Relaxed crystal structures

LiCd2InSe4 (Cm), relaxed in HSEsol:
{"group": "Cm", "cell": {"a": 15.587, "b": 4.22, "c": 7.372, "beta": 117.98}, "sites": [["Li", "2a", 0, 0, 0], ["Cd", "2a", 0.2474, 0, 0.89], ["Cd", "2a", 0.7487, 0, 0.4193], ["In", "2a", 0.5005, 0, 0.47], ["Se", "2a", 0.0542, 0, 0.7111], ["Se", "2a", 0.3119, 0, 0.2961], ["Se", "2a", 0.5603, 0, 0.2056], ["Se", "2a", 0.8188, 0, 0.8116]]}

CuInSe2 (I-42d), relaxed in HSEsol:
{"group": "I-42d", "cell": {"a": 5.755, "c": 11.577}, "sites": [["Cu", "4a", 0, 0, 0], ["In", "4b", 0, 0, 0.5], ["Se", "8d", 0.2246, 0.25, 0.125]]}

AgInSe2 (I-42d), relaxed in HSEsol:
{"group": "I-42d", "cell": {"a": 6.082, "c": 11.75}, "sites": [["Ag", "4a", 0, 0, 0], ["In", "4b", 0, 0, 0.5], ["Se", "8d", 0.2564, 0.25, 0.125]]}

NaInTe2 (I4/mcm), relaxed in HSEsol:
{"group": "I4/mcm", "cell": {"a": 8.232, "c": 7.147}, "sites": [["Na", "4a", 0, 0, 0.25], ["In", "4b", 0, 0.5, 0.25], ["Te", "8h", 0.1847, 0.6847, 0]]}

InAlSb2 (I-42d), relaxed in HSEsol:
{"group": "I-42d", "cell": {"a": 6.3, "c": 12.553}, "sites": [["Al", "4a", 0, 0, 0], ["In", "4b", 0, 0, 0.5], ["Sb", "8d", 0.2303, 0.25, 0.125]]}

CuCd2InSe4 (I-42m), relaxed in HSEsol:
{"group": "I-42m", "cell": {"a": 5.899, "c": 11.903}, "sites": [["Cu", "2a", 0, 0, 0], ["In", "2b", 0, 0, 0.5], ["Cd", "4d", 0, 0.5, 0.25], ["Se", "8i", 0.2386, 0.2386, 0.1169]]}

CuInSe2 (I-42d), relaxed in HSE06:
{"group": "I-42d", "cell": {"a": 5.827, "c": 11.723}, "sites": [["Cu", "4a", 0, 0, 0], ["In", "4b", 0, 0, 0.5], ["Se", "8d", 0.2272, 0.25, 0.125]]}
